Relaxed structures from a DFT study of these cases:
- an O vacancy near the interface of amorphous HfO2 on amorphous In2O3
- an O vacancy with added 2 H near the interface of amorphous HfO2 on amorphous In2O3

They can include metastable forms and reference structures, such as a clean host or a free molecule. Learned potentials proposed many of the starting structures, and made any amorphous part.

A periodic cell (H2Hf40In52O157, charge +3, net moment 1 μB), relaxed in HSE06:
251
Lattice="11 0 0 0 11 0 0 0 26.2338" pbc="T T T"
O 10.875 9.477 0.026
Hf 7.712 8.098 0.281
O 5.758 9.437 0.321
O 10.967 4.514 0.413
Hf 5.547 5.494 0.354
O 9.517 7.176 0.352
O 3.84 6.428 0.517
O 1.025 0.844 0.563
In 9.81 0.207 0.669
In 1.754 5.655 0.663
O 7.716 0.83 0.754
O 2.695 3.658 0.992
O 2.718 9.731 1.097
In 5.704 0.333 1.42
In 0.74 2.867 1.398
In 4.152 8.288 1.357
O 3.771 1.287 1.61
O 6.505 7.084 1.615
O 8.633 9.348 1.714
O 9.884 1.952 1.929
In 10.734 8.338 1.925
In 7.923 2.839 2.049
O 5.559 4.609 2.127
O 1.537 7.274 2.082
In 2.095 0.179 2.458
O 6.097 2.018 2.642
In 4.186 3.083 2.708
O 0.985 4.793 2.893
O 8.227 4.669 3.15
O 0.217 10.173 3.08
O 1.337 1.98 3.296
O 5.629 10.244 3.315
In 6.489 5.976 3.44
O 4.213 7.591 3.357
In 7.487 9.285 3.396
In 10.141 5.365 3.619
In 2.353 6.488 3.807
O 10.088 7.46 3.772
In 10.279 1.498 3.97
O 8.239 2.005 4.112
O 3.469 4.559 4.167
O 7.222 7.604 4.452
O 2.67 10.612 4.533
In 6.321 1.017 4.603
In 1.568 3.644 4.644
O 4.338 2.082 4.671
O 10.419 3.48 4.821
In 4.212 9.118 4.814
In 0.786 9.624 5.041
O 7.862 10.476 5.028
O 2.224 8.082 5.306
In 8.204 3.7 5.367
O 6.343 5.112 5.409
O 1.281 5.619 5.584
In 8.977 7.564 5.642
O 10.716 0.502 5.716
O 9.195 5.534 5.689
In 4.749 3.807 5.825
In 3.191 0.948 6.148
O 6.675 2.508 6.217
O 5.089 10.832 6.218
O 1.818 2.597 6.429
O 10.382 8.935 6.502
O 4.639 8.04 6.592
In 9.009 10.598 6.697
In 10.747 4.944 6.963
In 2.574 6.779 6.995
In 5.994 6.457 7.1
O 7.591 7.929 7.173
O 4.155 5.317 7.251
O 4.199 2.452 7.494
In 0.332 1.647 7.552
O 9.724 3.161 7.569
O 1.903 10.978 7.672
In 5.715 9.469 7.818
In 6.006 1.482 7.874
O 7.415 10.867 8.113
O 1.514 5.066 8.172
O 10.076 6.465 8.289
O 10.145 0.145 8.422
In 2.953 3.704 8.564
O 7.263 5.268 8.649
In 0.416 9.35 8.584
O 1.769 7.749 8.675
In 8.283 7.228 9.039
O 4.734 0.077 9.075
O 5.881 7.818 9.072
O 1.497 2.261 9.404
In 8.682 3.604 9.37
In 2.687 0.465 9.635
O 6.617 2.52 9.602
In 0.612 6.108 9.711
O 9.571 8.894 9.689
In 8.664 10.882 9.988
H 3.116 7.781 10.103
O 4.008 4.332 10.208
O 10.318 4.518 10.247
In 5.992 4.614 10.173
O 1.338 10.102 10.438
O 9.301 1.903 10.661
In 5.616 0.985 10.877
O 6.712 10.154 10.928
O 3.439 7.779 11.032
In 0.324 2.92 11.097
In 5.754 8.2 11.086
O 7.842 7.378 11.161
O 3.635 1.283 11.364
O 7.671 4.354 11.437
O 0.426 7.244 11.452
O 1.643 4.829 11.552
O 5.58 6.135 11.668
In 9.609 8.292 11.784
In 1.817 8.8 11.948
In 3.593 5.497 11.986
O 9.072 10.323 12.051
In 8.317 2.691 12.479
O 6.732 1.33 12.554
O 0.962 1.609 12.737
In 7.47 5.976 12.762
O 10.262 3.688 12.948
In 0.129 5.554 12.879
In 3.059 2.369 13.046
O 5.623 8.856 13.135
O 4.459 3.889 13.216
In 7.185 10.363 13.173
In 10.51 0.001 13.332
O 9.362 6.793 13.376
O 0.149 9.011 13.361
O 3.445 6.549 13.86
O 9.312 1.562 14.022
O 1.682 3.891 14.206
O 7.338 3.566 14.313
O 6.266 6.146 14.547
O 3.682 1.112 14.568
Hf 0.195 2.62 14.599
O 8.704 9.264 14.601
O 0.66 6.398 14.749
Hf 4.799 7.934 14.742
In 2.355 10.476 14.663
Hf 5.495 4.16 14.922
O 6.971 0.313 15.138
O 0.581 0.461 15.122
H 1.768 8.028 15.086
Hf 10.273 7.952 15.095
Hf 2.399 5.488 15.442
Hf 8.048 2.121 15.649
O 1.369 8.705 15.65
O 4.075 9.706 15.552
O 9.766 3.528 15.717
O 3.658 3.936 15.937
O 6.38 8.391 15.857
Hf 4.992 0.576 16.13
O 9.099 6.392 16.172
O 5.965 2.5 16.265
O 3.4 7.163 16.324
Hf 8.089 9.977 16.469
O 9.236 0.707 16.576
O 1.011 2.377 16.564
Hf 7.171 6.757 16.614
O 5.83 5.194 16.769
O 10.017 9.121 16.797
Hf 9.418 4.644 17.307
O 1.699 5.02 17.278
Hf 0.203 0.719 17.399
O 6.243 10.6 17.432
O 3.674 1.02 17.537
O 8.107 3.117 17.52
Hf 2.616 3.143 17.624
Hf 2.282 8.262 17.627
O 7.862 8.274 17.831
O 1.49 10.216 17.879
Hf 6.33 3.852 18.112
O 0.544 7.369 18.102
O 7.713 5.515 18.33
O 4.462 3.282 18.568
O 10.638 4.356 18.778
Hf 9.888 8.556 18.845
O 8.503 10.32 18.775
O 1.589 1.645 18.908
O 10.177 1.451 19.037
O 3.354 9.09 19.13
Hf 6.582 9.632 19.136
O 2.959 6.598 19.234
Hf 2.998 0.132 19.372
Hf 1.137 5.76 19.387
O 5.856 7.789 19.373
O 2.205 3.922 19.584
O 5.041 10.734 19.921
O 9.041 7.166 19.957
Hf 0.29 2.844 20.141
O 6.131 4.405 20.122
Hf 7.149 6.352 20.3
O 10.476 9.835 20.273
Hf 8.991 0.518 20.433
Hf 4.015 7.646 20.496
O 7.25 1.748 20.61
Hf 4.142 3.533 20.552
O 0.483 7.375 20.633
O 3.663 1.612 20.821
O 7.246 10.168 21.053
O 0.303 4.829 21.155
O 1.946 10.663 21.178
O 9.653 2.373 21.335
O 8.462 5.057 21.299
O 5.434 6.631 21.487
Hf 5.708 0.696 21.601
Hf 0.837 9.041 21.757
Hf 7.463 3.435 21.87
O 3.251 4.69 21.904
Hf 9.916 6.464 21.888
O 1.157 2.406 21.958
O 2.771 8.018 22.011
O 7.789 7.488 22.052
O 5.407 2.763 22.162
O 9.343 0.044 22.389
O 10.002 8.443 22.667
O 4.28 10.859 22.737
Hf 2.524 1.006 22.796
Hf 8.062 9.491 22.914
Hf 1.361 4.372 22.991
O 0.712 6.39 23.132
O 6.441 4.77 23.153
Hf 10.255 1.693 23.301
Hf 6.419 6.79 23.424
O 6.803 0.277 23.509
O 8.25 2.74 23.538
Hf 4.43 4.369 23.624
O 6.144 8.818 23.628
O 0.853 0.516 23.798
O 3.021 2.782 23.774
O 1.131 8.959 23.849
O 10.812 3.562 23.979
O 9.308 6.191 23.958
O 4.525 6.415 23.967
Hf 2.575 7.25 24.026
O 2.528 5.161 24.448
Hf 5.006 10.254 24.575
Hf 10.45 7.822 24.746
O 8.555 8.938 24.822
O 3.157 0.436 24.863
O 3.472 8.895 24.934
O 9.374 1.049 25.03
Hf 7.448 1.709 25.127
In 9.438 4.595 25.283
O 6.873 6.538 25.413
O 4.997 3.867 25.508
Hf 1.744 10.136 25.526
O 5.498 1.082 25.592
O 1.226 7.219 25.603
In 3.57 2.239 25.882
O 7.88 3.518 26.199

A periodic cell (H2Hf40In52O157, charge +2), relaxed in HSE06:
251
Lattice="11 0 0 0 11 0 0 0 26.2338" pbc="T T T"
O 10.881 9.481 0.033
O 9.523 7.175 0.345
Hf 7.72 8.099 0.277
O 5.775 9.448 0.314
O 10.979 4.516 0.413
Hf 5.529 5.512 0.354
O 3.827 6.448 0.54
O 1.039 0.849 0.568
In 9.826 0.216 0.655
O 7.735 0.819 0.745
In 1.752 5.67 0.678
O 2.706 3.663 1.001
O 2.731 9.727 1.106
In 5.724 0.344 1.412
In 0.754 2.872 1.401
In 4.192 8.306 1.377
O 3.786 1.29 1.615
O 6.48 7.121 1.63
O 8.634 9.331 1.727
O 9.891 1.954 1.924
In 10.719 8.348 1.935
In 7.941 2.861 2.048
O 5.571 4.618 2.124
O 1.509 7.283 2.096
In 2.103 0.181 2.459
O 6.119 2.027 2.634
In 4.198 3.091 2.707
O 1.006 4.806 2.898
O 8.28 4.72 3.026
O 0.209 10.194 3.091
O 1.35 1.987 3.295
O 5.631 10.254 3.304
In 6.569 5.937 3.432
O 4.181 7.628 3.374
In 7.467 9.265 3.396
In 10.151 5.359 3.621
In 2.349 6.509 3.815
O 10.088 7.462 3.786
In 10.284 1.494 3.955
O 8.249 2.052 4.134
O 3.484 4.559 4.173
O 7.216 7.59 4.463
O 2.66 10.63 4.534
In 6.338 1.027 4.596
In 1.578 3.656 4.648
O 4.361 2.077 4.67
O 10.44 3.475 4.8
In 4.2 9.134 4.836
O 7.866 10.486 5.01
In 0.78 9.642 5.054
O 2.215 8.103 5.321
O 6.399 5.074 5.416
In 8.296 3.631 5.533
O 1.297 5.63 5.595
In 8.983 7.56 5.644
O 10.693 0.514 5.716
O 9.219 5.528 5.689
In 4.776 3.804 5.819
In 3.19 0.956 6.148
O 5.07 10.799 6.212
O 6.687 2.465 6.25
O 1.812 2.611 6.434
O 10.372 8.945 6.506
O 4.63 8.019 6.606
In 8.987 10.591 6.703
In 10.765 5.001 7.003
In 2.601 6.795 7.002
In 6.012 6.444 7.085
O 4.171 5.308 7.237
O 7.595 7.921 7.169
In 0.319 1.647 7.535
O 4.196 2.45 7.484
O 9.654 3.199 7.5
O 1.89 10.989 7.651
In 5.687 9.457 7.84
In 5.984 1.463 7.899
O 7.394 10.848 8.122
O 1.525 5.094 8.189
O 10.086 6.516 8.316
O 10.121 0.164 8.416
In 2.946 3.703 8.551
O 7.26 5.265 8.648
In 0.398 9.346 8.601
O 1.778 7.765 8.663
O 4.707 0.068 9.075
In 8.264 7.246 9.059
O 5.905 7.812 9.086
O 1.476 2.27 9.373
In 8.66 3.611 9.37
In 2.655 0.466 9.632
O 6.587 2.515 9.613
In 0.64 6.145 9.746
O 9.548 8.916 9.697
In 8.64 10.888 10.002
H 3.1 7.772 10.106
O 3.992 4.36 10.189
O 10.332 4.514 10.171
In 5.978 4.614 10.177
O 1.32 10.094 10.419
O 9.28 1.914 10.636
In 5.588 0.983 10.897
O 6.666 10.148 10.94
O 3.442 7.763 11.026
In 0.32 2.943 11.08
In 5.724 8.197 11.109
O 7.836 7.395 11.178
O 3.61 1.322 11.341
O 7.673 4.35 11.417
O 1.626 4.848 11.532
O 0.474 7.295 11.479
O 5.581 6.13 11.674
In 9.614 8.299 11.794
In 3.58 5.514 11.981
In 1.895 8.908 12.034
O 9.032 10.354 12.064
In 8.31 2.684 12.472
O 6.722 1.328 12.558
O 0.955 1.633 12.683
In 7.466 5.965 12.768
O 10.254 3.694 12.922
In 0.13 5.57 12.884
In 3.056 2.386 13.055
O 4.471 3.889 13.189
O 5.582 8.868 13.176
In 7.164 10.354 13.192
In 10.542 0.012 13.298
O 9.347 6.733 13.367
O 10.927 8.974 13.383
O 3.454 6.484 13.889
O 9.302 1.554 14.008
O 1.685 3.878 14.181
O 7.324 3.567 14.303
In 2.425 10.427 14.355
O 3.74 1.1 14.536
Hf 0.186 2.615 14.575
O 6.269 6.153 14.552
O 8.544 9.146 14.671
O 0.639 6.367 14.771
Hf 4.736 7.937 14.775
Hf 5.476 4.161 14.916
H 1.672 8.033 14.979
O 0.647 0.502 15.058
Hf 10.226 7.949 15.076
O 6.945 0.304 15.152
Hf 2.381 5.475 15.456
O 1.292 8.719 15.545
Hf 8.026 2.121 15.637
O 9.756 3.515 15.71
O 3.939 9.689 15.676
O 3.642 3.912 15.923
O 6.23 8.358 15.971
Hf 4.95 0.554 16.136
O 9.096 6.367 16.19
O 5.953 2.501 16.262
O 3.368 7.138 16.321
O 9.232 0.702 16.549
Hf 8.079 9.982 16.488
O 1 2.418 16.553
Hf 7.155 6.75 16.603
O 5.817 5.189 16.764
O 10.026 9.13 16.798
Hf 0.197 0.755 17.346
Hf 9.415 4.63 17.308
O 1.747 5.023 17.329
Hf 2.277 8.436 17.436
O 8.099 3.105 17.515
O 6.244 10.616 17.458
O 3.691 1.045 17.573
Hf 2.622 3.12 17.639
O 7.87 8.271 17.82
O 1.499 10.297 17.822
Hf 6.326 3.852 18.104
O 0.683 7.437 18.114
O 7.702 5.508 18.326
O 4.46 3.313 18.565
O 10.655 4.379 18.775
Hf 9.927 8.556 18.835
O 8.517 10.307 18.778
O 1.576 1.629 18.899
O 10.167 1.466 19.012
O 3.262 9.014 19.108
Hf 6.594 9.61 19.134
Hf 2.978 0.106 19.372
Hf 1.225 5.771 19.378
O 5.867 7.77 19.373
O 3.129 6.316 19.518
O 2.186 3.859 19.604
O 9.059 7.163 19.94
O 5.002 10.638 19.947
Hf 0.29 2.854 20.124
O 6.142 4.401 20.128
Hf 7.162 6.348 20.294
O 10.505 9.838 20.258
Hf 8.999 0.519 20.415
Hf 4.135 3.56 20.546
Hf 4.044 7.647 20.523
O 7.243 1.736 20.594
O 0.5 7.375 20.626
O 3.692 1.609 20.79
O 7.248 10.166 21.046
O 0.324 4.838 21.155
O 1.957 10.665 21.183
O 9.649 2.378 21.322
O 8.47 5.056 21.302
O 5.473 6.637 21.521
Hf 5.694 0.688 21.578
Hf 0.858 9.031 21.756
Hf 7.462 3.426 21.855
O 3.247 4.652 21.949
Hf 9.934 6.462 21.869
O 1.15 2.401 21.964
O 7.814 7.494 22.047
O 2.784 8.022 22.043
O 5.407 2.759 22.158
O 9.352 0.043 22.373
O 10.02 8.445 22.66
O 4.281 10.868 22.743
Hf 2.524 1.012 22.805
Hf 8.07 9.491 22.904
Hf 1.363 4.378 22.995
O 0.709 6.393 23.147
O 6.458 4.752 23.169
Hf 10.263 1.697 23.282
Hf 6.458 6.775 23.428
O 6.804 0.266 23.499
O 8.254 2.717 23.516
Hf 4.443 4.359 23.635
O 6.158 8.804 23.635
O 0.861 0.516 23.802
O 3.026 2.77 23.802
O 1.142 8.958 23.855
O 10.809 3.562 23.98
O 9.3 6.195 23.951
O 4.557 6.401 24.001
Hf 2.596 7.249 24.036
O 2.533 5.164 24.457
Hf 5.022 10.254 24.569
Hf 10.46 7.818 24.737
O 8.565 8.937 24.817
O 3.166 0.425 24.874
O 3.49 8.89 24.941
O 9.388 1.041 25.014
Hf 7.464 1.703 25.115
In 9.446 4.604 25.285
O 6.889 6.527 25.434
O 4.997 3.871 25.529
Hf 1.759 10.122 25.533
O 5.51 1.086 25.586
O 1.235 7.229 25.608
In 3.574 2.234 25.89
O 7.903 3.499 26.18

A periodic cell (Hf40In52O158), relaxed in r2SCAN:
250
Lattice="11 0 0 0 11 0 0 0 26.2338" pbc="T T T"
O 10.84 9.524 0.093
O 5.808 9.54 0.244
Hf 5.33 5.526 0.283
O 10.961 4.571 0.358
O 9.502 7.235 0.35
Hf 7.74 8.238 0.362
In 9.803 0.307 0.545
O 1.047 0.833 0.558
O 7.717 0.856 0.609
O 3.736 6.602 0.619
In 1.65 5.799 0.845
O 2.716 3.746 0.961
O 2.827 9.684 1.24
In 5.724 0.407 1.351
In 0.756 2.935 1.4
O 3.75 1.317 1.563
In 4.421 8.378 1.588
O 9.888 2.006 1.832
O 8.659 9.471 1.758
O 6.489 7.503 1.879
In 7.942 2.948 2.004
O 5.503 4.745 2.073
In 10.655 8.49 2.07
O 1.404 7.388 2.272
In 2.141 0.203 2.525
O 6.095 2.11 2.529
In 4.162 3.132 2.671
O 0.987 4.832 2.839
O 8.226 4.812 2.959
O 5.61 10.212 3.173
O 0.22 10.29 3.224
O 1.369 2.017 3.267
In 7.426 9.132 3.402
In 6.492 5.988 3.478
O 4.226 7.523 3.516
In 10.117 5.378 3.624
O 9.815 7.47 3.728
In 10.254 1.38 3.865
In 2.337 6.534 3.92
O 8.231 2.03 4.007
O 3.452 4.548 4.174
In 6.359 0.978 4.498
O 2.747 10.596 4.492
O 4.378 2.051 4.578
O 10.392 3.426 4.629
In 1.521 3.657 4.668
O 7.066 7.588 4.662
O 7.931 10.47 4.91
In 4.258 9.075 4.951
In 0.907 9.764 5.284
O 6.438 5.002 5.394
O 2.254 8.112 5.425
In 8.346 3.564 5.524
O 1.221 5.62 5.581
O 10.657 0.552 5.722
O 9.266 5.488 5.726
In 8.952 7.524 5.697
In 4.802 3.752 5.785
In 3.255 0.946 6.083
O 6.712 2.392 6.149
O 5.161 10.741 6.103
O 1.827 2.594 6.429
O 10.372 8.898 6.499
O 4.659 7.94 6.704
In 8.992 10.552 6.678
In 10.758 4.967 7.149
In 6.057 6.338 7.129
In 2.655 6.737 7.082
O 4.204 5.212 7.228
O 7.628 7.902 7.259
O 4.25 2.362 7.411
O 9.635 3.085 7.376
O 1.9 10.864 7.379
In 0.34 1.571 7.547
In 6.035 1.324 7.761
In 5.813 9.3 7.924
O 7.44 10.755 8.081
O 1.613 5.035 8.166
O 10.169 0.041 8.416
O 10.134 6.514 8.415
In 2.972 3.572 8.524
O 7.292 5.12 8.546
O 1.705 7.647 8.65
In 0.281 9.124 8.632
O 4.743 10.925 8.883
In 8.259 7.1 9.145
O 5.945 7.581 9.117
O 1.566 2.08 9.324
In 8.707 3.407 9.33
In 2.699 0.235 9.447
O 6.648 2.372 9.48
O 10.541 4.218 9.819
In 0.759 6.02 9.844
O 9.524 8.818 9.796
In 6.041 4.453 10.136
In 8.701 10.758 10.074
O 4.054 4.047 10.202
O 1.435 9.89 10.274
O 9.342 1.73 10.628
In 5.652 0.855 10.714
O 6.721 10.048 10.796
In 0.431 2.859 11.118
O 3.584 7.314 11.116
O 3.677 0.902 11.216
O 7.849 4.208 11.214
O 7.827 7.197 11.187
In 5.679 7.878 11.16
O 1.607 4.781 11.524
O 0.44 7.194 11.565
O 5.7 5.764 11.768
In 2.11 8.586 11.793
In 9.583 8.131 11.903
In 3.617 5.313 11.966
O 9.006 10.117 12.251
O 6.68 1.31 12.446
In 8.36 2.587 12.408
O 1.172 1.763 12.79
O 10.249 3.624 12.827
In 3.235 1.967 12.918
In 7.563 5.713 12.854
O 4.427 3.577 13.148
In 0.153 5.517 13.084
O 6.02 8.592 13.117
In 7.055 10.353 13.078
O 0.827 9.53 13.152
O 9.366 6.602 13.332
O 3.374 8.717 13.562
In 10.296 10.67 13.813
O 9.322 1.506 13.971
O 7.273 3.676 14.124
O 3.881 5.97 14.061
O 1.432 4.152 14.327
O 3.755 0.701 14.453
Hf 0.225 2.588 14.571
O 6.368 6.199 14.635
In 2.26 10.126 14.625
Hf 4.838 7.867 14.667
Hf 5.348 4.311 14.817
O 0.65 6.545 14.901
O 9.3 9.216 14.978
O 7.01 0.232 15.066
O 0.654 0.504 15.242
Hf 7.977 2.156 15.531
Hf 2.382 5.617 15.474
O 9.683 3.447 15.63
O 6.506 8.508 15.846
O 3.568 3.919 15.919
Hf 10.467 7.842 15.996
O 1.352 8.72 16.002
Hf 4.991 0.566 16.07
O 5.892 2.515 16.073
O 9.045 6.105 16.095
O 4.013 9.646 16.052
O 3.646 7.081 16.303
O 9.172 0.821 16.547
O 0.97 2.493 16.595
Hf 8.182 10.041 16.595
Hf 7.176 6.846 16.681
O 5.794 5.199 16.782
Hf 9.351 4.544 17.269
O 8.68 8.15 17.331
Hf 2.829 8.591 17.341
O 10.355 9.794 17.324
Hf 0.246 0.649 17.397
O 3.648 1.184 17.404
O 1.782 5.175 17.364
O 7.982 3.051 17.45
O 6.287 10.69 17.455
Hf 2.586 3.233 17.555
O 0.064 7.203 17.957
Hf 6.281 3.891 18.087
O 1.76 10.314 18.075
O 7.751 5.418 18.392
O 4.425 3.261 18.604
O 6.436 7.707 18.569
O 10.646 4.402 18.75
O 4.085 9.353 18.891
O 8.275 10.179 18.884
O 10.14 1.525 18.986
O 1.597 1.743 18.974
Hf 9.999 8.683 19.032
O 2.68 7.197 19.134
Hf 3.105 0.34 19.239
Hf 1.06 5.949 19.233
Hf 6.223 9.685 19.157
O 2.188 4.102 19.59
O 5.108 0.296 19.835
O 8.847 7.405 20.015
Hf 0.271 2.968 20.053
O 5.966 4.606 20.131
Hf 6.995 6.55 20.17
Hf 8.886 0.606 20.298
O 10.465 10.155 20.417
Hf 4.036 3.662 20.521
O 7.208 1.918 20.573
O 0.307 7.686 20.573
Hf 3.516 8.244 20.581
O 5.311 7.584 20.886
O 2.389 10.117 20.872
O 3.469 1.756 20.954
O 0.271 5.104 21.118
O 6.995 10.221 21.094
O 9.605 2.539 21.239
O 8.433 5.208 21.196
Hf 5.699 0.874 21.626
Hf 7.418 3.618 21.745
Hf 9.768 6.652 21.813
O 3.213 4.86 21.905
Hf 0.738 9.354 21.919
O 1.107 2.646 21.956
O 7.678 7.582 22.093
O 5.358 2.907 22.187
O 2.474 7.894 22.239
O 9.057 0.253 22.309
Hf 2.542 1.177 22.746
O 9.895 8.612 22.725
O 4.251 10.959 22.727
O 0.712 0.332 22.856
Hf 1.224 4.58 22.925
O 6.315 5.072 22.872
Hf 7.943 9.601 22.868
Hf 10.199 1.809 23.077
O 0.363 6.46 23.348
O 8.13 2.885 23.443
O 6.749 0.326 23.553
Hf 4.388 4.508 23.555
Hf 6.67 6.853 23.692
O 6.09 8.84 23.683
O 2.994 2.843 23.798
O 10.726 3.645 23.916
O 8.911 6.295 23.958
O 1.06 9.057 24.015
O 4.648 6.48 24.155
Hf 2.587 7.328 24.179
O 2.496 5.274 24.368
Hf 4.985 10.297 24.55
O 2.882 0.454 24.793
Hf 10.388 7.88 24.765
O 8.459 8.99 24.838
O 9.414 1.157 24.878
Hf 7.429 1.773 25.033
O 3.508 8.95 24.993
In 9.395 4.68 25.25
O 4.962 3.917 25.431
O 5.402 1.167 25.526
O 6.86 6.561 25.705
O 1.22 7.347 25.719
In 3.504 2.256 25.842
Hf 1.8 10.025 25.761
O 7.863 3.541 26.133
